Relaxed crystal structures

Rb2Ni2(SO4)3 (P213), relaxed in r2SCAN+U:
{"group": "P2_13", "cell": {"a": 9.942}, "sites": [["Rb", "4a", 0.0478, 0.0478, 0.0478], ["Rb", "4a", 0.8149, 0.8149, 0.8149], ["Ni", "4a", 0.3362, 0.3362, 0.3362], ["Ni", "4a", 0.5955, 0.5955, 0.5955], ["S", "12b", 0.0214, 0.2143, 0.3768], ["O", "12b", -0.003, 0.054, 0.741], ["O", "12b", 0.0021, 0.0726, 0.3339], ["O", "12b", 0.0354, 0.8026, 0.2279], ["O", "12b", 0.0986, 0.8356, 0.7424]]}

Li2Ni2Mo3O12 (Pnma), relaxed in r2SCAN+U:
{"group": "Pnma", "cell": {"a": 5.051, "b": 10.403, "c": 17.489}, "sites": [["Li", "4c", 0.1141, 0.25, 0.2516], ["Li", "4c", 0.2455, 0.75, 0.3025], ["Ni", "8d", 0.7512, 0.5721, 0.0275], ["Mo", "8d", 0.2792, 0.5264, 0.1577], ["Mo", "4c", 0.787, 0.25, 0.0555], ["O", "4c", 0.8702, 0.25, 0.1508], ["O", "4c", 0.0706, 0.25, -0.0086], ["O", "8d", 0.5831, 0.1133, 0.0355], ["O", "8d", 0.0787, 0.4869, 0.0736], ["O", "8d", 0.0751, 0.621, 0.2149], ["O", "8d", 0.363, 0.3842, 0.2042], ["O", "8d", 0.5627, 0.6139, 0.1251]]}

Cu2Ni2Mo3O12 (Pnma), relaxed in r2SCAN+U:
{"group": "Pnma", "cell": {"a": 5.046, "b": 10.461, "c": 17.84}, "sites": [["Cu", "4c", 0.1406, 0.25, 0.263], ["Cu", "4c", 0.2867, 0.75, 0.3196], ["Ni", "8d", 0.7509, 0.5713, 0.0274], ["Mo", "8d", 0.2767, 0.5265, 0.1554], ["Mo", "4c", 0.7865, 0.25, 0.0511], ["O", "4c", 0.8753, 0.25, 0.1449], ["O", "4c", 0.0704, 0.25, -0.0118], ["O", "8d", 0.5821, 0.1126, 0.0339], ["O", "8d", 0.0797, 0.4869, 0.0721], ["O", "8d", 0.0655, 0.6204, 0.2111], ["O", "8d", 0.3629, 0.385, 0.2032], ["O", "8d", 0.5648, 0.6152, 0.1247]]}

Cu2Ni2Mo3O12 (Pnma), relaxed in r2SCAN:
{"group": "Pnma", "cell": {"a": 5.031, "b": 10.43, "c": 17.81}, "sites": [["Cu", "4c", 0.142, 0.25, 0.2637], ["Cu", "4c", 0.2881, 0.75, 0.3204], ["Ni", "8d", 0.7502, 0.571, 0.0272], ["Mo", "8d", 0.2771, 0.5266, 0.155], ["Mo", "4c", 0.7875, 0.25, 0.0505], ["O", "4c", 0.8768, 0.25, 0.1446], ["O", "4c", 0.0726, 0.25, -0.0126], ["O", "8d", 0.5819, 0.112, 0.0334], ["O", "8d", 0.0791, 0.4871, 0.0716], ["O", "8d", 0.0653, 0.6206, 0.2109], ["O", "8d", 0.3634, 0.3848, 0.2031], ["O", "8d", 0.5668, 0.6152, 0.1243]]}

Li2Ni2(SO4)3 (C2/c), relaxed in r2SCAN+U:
{"group": "C2/c", "cell": {"a": 12.033, "b": 12.345, "c": 6.341, "beta": 114.65}, "sites": [["Li", "4e", 0, 0.2475, 0.25], ["Li", "4e", 0, 0.4974, 0.25], ["Ni", "8f", 0.2811, 0.6588, 0.3685], ["S", "4e", 0, 0.709, 0.25], ["S", "8f", 0.2408, 0.8919, 0.1313], ["O", "8f", 0.4575, 0.7227, 0.5398], ["O", "8f", 0.0954, 0.6331, 0.2452], ["O", "8f", 0.3284, 0.6629, 0.0942], ["O", "8f", 0.1288, 0.3977, 0.3192], ["O", "8f", 0.2267, 0.8218, 0.3134], ["O", "8f", 0.3125, 0.4977, 0.3655]]}

Li2Ni2Mo3O12 (C2/c), relaxed in r2SCAN+U:
{"group": "C2/c", "cell": {"a": 11.891, "b": 12.914, "c": 7.006, "beta": 110.04}, "sites": [["Li", "4e", 0, 0.2502, 0.25], ["Li", "4e", 0, 0.5008, 0.25], ["Ni", "8f", 0.2946, 0.6615, 0.3878], ["Mo", "4e", 0, 0.7131, 0.25], ["Mo", "8f", 0.2295, 0.8846, 0.1115], ["O", "8f", 0.4679, 0.7148, 0.5204], ["O", "8f", 0.1158, 0.6223, 0.2737], ["O", "8f", 0.3332, 0.6777, 0.1291], ["O", "8f", 0.1181, 0.3985, 0.3397], ["O", "8f", 0.2132, 0.8129, 0.3258], ["O", "8f", 0.331, 0.5085, 0.4036]]}

Cu2Ni2Mo3O12 (C2/c), relaxed in r2SCAN+U:
{"group": "C2/c", "cell": {"a": 12.029, "b": 12.96, "c": 6.953, "beta": 110.2}, "sites": [["Cu", "4e", 0, 0.2742, 0.25], ["Cu", "4a", 0, 0, 0], ["Ni", "8f", 0.2934, 0.6664, 0.3874], ["Mo", "4e", 0, 0.7002, 0.25], ["Mo", "8f", 0.2332, 0.8854, 0.1122], ["O", "8f", 0.4649, 0.7229, 0.5181], ["O", "8f", 0.1222, 0.6219, 0.2721], ["O", "8f", 0.3327, 0.6793, 0.1269], ["O", "8f", 0.1183, 0.3972, 0.3418], ["O", "8f", 0.2178, 0.8154, 0.3271], ["O", "8f", 0.3392, 0.5124, 0.4134]]}

Li2Ni2(SO4)3 (Cc), relaxed in r2SCAN+U:
{"group": "Cc", "cell": {"a": 12.016, "b": 12.335, "c": 6.336, "beta": 114.72}, "sites": [["Li", "4a", 0, 0.248, 0.25], ["Li", "4a", -0.0072, 0.4956, 0.1762], ["Ni", "4a", 0.2808, 0.6585, 0.3658], ["Ni", "4a", 0.7183, 0.341, 0.6284], ["S", "4a", -0.0003, 0.7078, 0.2467], ["S", "4a", 0.2397, 0.8923, 0.1282], ["S", "4a", 0.7584, 0.1079, 0.8651], ["O", "4a", 0.4566, 0.7229, 0.5373], ["O", "4a", 0.542, 0.2754, 0.4581], ["O", "4a", 0.0954, 0.6332, 0.2389], ["O", "4a", 0.9044, 0.3692, 0.7496], ["O", "4a", 0.3271, 0.6631, 0.0908], ["O", "4a", 0.6709, 0.3372, 0.9025], ["O", "4a", 0.1277, 0.3987, 0.3143], ["O", "4a", 0.8707, 0.6014, 0.6795], ["O", "4a", 0.2258, 0.8221, 0.3103], ["O", "4a", 0.773, 0.1784, 0.6836], ["O", "4a", 0.3128, 0.4975, 0.3629], ["O", "4a", 0.6859, 0.502, 0.6303]]}

Li2Ni2Mo3O12 (P-1), relaxed in r2SCAN+U:
{"group": "P-1", "cell": {"a": 8.289, "b": 10.072, "c": 6.873, "alpha": 103.41, "beta": 103.52, "gamma": 107.23}, "sites": [["Li", "2i", 0.7703, 0.2964, 0.2751], ["Li", "2i", 0.0604, 0.0756, 0.2666], ["Ni", "2i", 0.4556, 0.1049, 0.38], ["Ni", "2i", 0.6943, 0.506, 0.0381], ["Mo", "2i", 0.6027, 0.8377, 0.1215], ["Mo", "2i", 0.2371, 0.3827, 0.4175], ["Mo", "2i", 0.1669, 0.7632, 0.2211], ["O", "2i", 0.532, 0.9243, 0.3311], ["O", "2i", 0.5676, 0.6486, 0.0865], ["O", "2i", 0.8293, 0.9318, 0.1894], ["O", "2i", 0.4985, 0.8551, 0.8787], ["O", "2i", 0.0076, 0.2735, 0.2974], ["O", "2i", 0.3137, 0.4748, 0.2507], ["O", "2i", 0.3293, 0.2458, 0.4358], ["O", "2i", 0.2757, 0.513, 0.665], ["O", "2i", 0.2782, 0.7602, 0.4731], ["O", "2i", 0.1975, 0.9488, 0.2315], ["O", "2i", 0.9414, 0.663, 0.161], ["O", "2i", 0.2445, 0.6777, 0.0234]]}

Na2Ni2Mo3O12 (P212121), relaxed in r2SCAN+U:
{"group": "P2_12_12_1", "cell": {"a": 5.284, "b": 10.741, "c": 17.848}, "sites": [["Na", "4a", 0.2552, 0.7443, 0.5537], ["Na", "4a", 0.7398, 0.6001, 0.282], ["Ni", "4a", 0.0951, 0.2492, 0.5005], ["Ni", "4a", 0.7666, 0.9474, 0.2715], ["Mo", "4a", 0.259, 0.5182, 0.4119], ["Mo", "4a", 0.2888, 0.981, 0.401], ["Mo", "4a", 0.7769, 0.268, 0.3093], ["O", "4a", 0.8464, 0.2617, 0.4084], ["O", "4a", 0.0436, 0.2811, 0.2489], ["O", "4a", 0.6247, 0.1275, 0.285], ["O", "4a", 0.5548, 0.3866, 0.2907], ["O", "4a", 0.0756, 0.4902, 0.3293], ["O", "4a", 0.0869, 0.0174, 0.3249], ["O", "4a", 0.0671, 0.6034, 0.4721], ["O", "4a", 0.1136, 0.875, 0.4523], ["O", "4a", 0.3451, 0.3749, 0.4595], ["O", "4a", 0.3444, 0.1243, 0.4528], ["O", "4a", 0.5171, 0.6096, 0.3883], ["O", "4a", 0.5684, 0.9083, 0.3658]]}

Ag2Ni2Mo3O12 (P212121), relaxed in r2SCAN+U:
{"group": "P2_12_12_1", "cell": {"a": 5.323, "b": 10.905, "c": 17.83}, "sites": [["Ag", "4a", 0.268, 0.7424, 0.5613], ["Ag", "4a", 0.7484, 0.6352, 0.2928], ["Ni", "4a", 0.0863, 0.2486, 0.5002], ["Ni", "4a", 0.7711, 0.9602, 0.2675], ["Mo", "4a", 0.249, 0.517, 0.4172], ["Mo", "4a", 0.287, 0.989, 0.3964], ["Mo", "4a", 0.7654, 0.2774, 0.3104], ["O", "4a", 0.8365, 0.2653, 0.4092], ["O", "4a", 0.0302, 0.299, 0.2504], ["O", "4a", 0.6268, 0.1378, 0.2813], ["O", "4a", 0.5368, 0.3917, 0.2959], ["O", "4a", 0.066, 0.4962, 0.3339], ["O", "4a", 0.088, 0.0299, 0.3205], ["O", "4a", 0.0575, 0.5968, 0.48], ["O", "4a", 0.1116, 0.8804, 0.4448], ["O", "4a", 0.3355, 0.3737, 0.4616], ["O", "4a", 0.3368, 0.1281, 0.4509], ["O", "4a", 0.5056, 0.6098, 0.3957], ["O", "4a", 0.5663, 0.9202, 0.3598]]}

Na2Ni2Mo3O12 (Pna21), relaxed in r2SCAN+U:
{"group": "Pna2_1", "cell": {"a": 5.274, "b": 17.83, "c": 10.74}, "sites": [["Na", "4a", 0.2501, 0.3059, 0.75], ["Na", "4a", 0.7416, 0.0315, 0.589], ["Ni", "4a", 0.0964, 0.2506, 0.2461], ["Ni", "4a", 0.7636, 0.0222, 0.9384], ["Mo", "4a", 0.2539, 0.1609, 0.5148], ["Mo", "4a", 0.2882, 0.1524, 0.9776], ["Mo", "4a", 0.7797, 0.0585, 0.2593], ["O", "4a", 0.8477, 0.1578, 0.2514], ["O", "4a", 0.0459, -0.0027, 0.2708], ["O", "4a", 0.6236, 0.0355, 0.1191], ["O", "4a", 0.559, 0.0384, 0.378], ["O", "4a", 0.0757, 0.0782, 0.4775], ["O", "4a", 0.0824, 0.0764, 0.0096], ["O", "4a", 0.0425, 0.2162, 0.5983], ["O", "4a", 0.1251, 0.2083, 0.8731], ["O", "4a", 0.3457, 0.2063, 0.3697], ["O", "4a", 0.347, 0.2057, 0.1185], ["O", "4a", 0.4988, 0.1319, 0.6113], ["O", "4a", 0.5708, 0.1193, 0.9056]]}

Na2Ni2Mo3O12 (P-1), relaxed in r2SCAN+U:
{"group": "P-1", "cell": {"a": 8.67, "b": 10.439, "c": 6.848, "alpha": 103.19, "beta": 109.18, "gamma": 105.75}, "sites": [["Na", "2i", 0.7979, 0.3085, 0.2968], ["Na", "2i", 0.0537, 0.0693, 0.2989], ["Ni", "2i", 0.4486, 0.0937, 0.3615], ["Ni", "2i", 0.691, 0.5123, 0.0286], ["Mo", "2i", 0.6067, 0.83, 0.1594], ["Mo", "2i", 0.2701, 0.381, 0.4219], ["Mo", "2i", 0.1578, 0.7575, 0.1973], ["O", "2i", 0.5179, 0.9193, 0.3295], ["O", "2i", 0.5564, 0.6424, 0.0821], ["O", "2i", 0.833, 0.9116, 0.302], ["O", "2i", 0.5424, 0.8668, 0.9133], ["O", "2i", 0.0445, 0.2836, 0.2529], ["O", "2i", 0.3612, 0.4794, 0.2816], ["O", "2i", 0.3476, 0.2409, 0.451], ["O", "2i", 0.2715, 0.4926, 0.6615], ["O", "2i", 0.2855, 0.778, 0.4728], ["O", "2i", 0.1914, 0.9331, 0.1882], ["O", "2i", 0.9401, 0.6624, 0.1468], ["O", "2i", 0.2328, 0.6573, 0.0268]]}

Na2Ni2Mo3O12 (C2/c), relaxed in r2SCAN+U:
{"group": "C2/c", "cell": {"a": 12.669, "b": 13.069, "c": 7, "beta": 111.66}, "sites": [["Na", "4e", 0, 0.2503, 0.25], ["Na", "4b", 0, 0.5, 0], ["Ni", "8f", 0.2839, 0.6638, 0.3777], ["Mo", "4e", 0, 0.7186, 0.25], ["Mo", "8f", 0.2421, 0.8909, 0.1253], ["O", "8f", 0.4515, 0.707, 0.5227], ["O", "8f", 0.109, 0.6349, 0.2448], ["O", "8f", 0.3189, 0.6717, 0.1163], ["O", "8f", 0.1129, 0.4086, 0.3147], ["O", "8f", 0.2265, 0.818, 0.3352], ["O", "8f", 0.3163, 0.513, 0.3914]]}
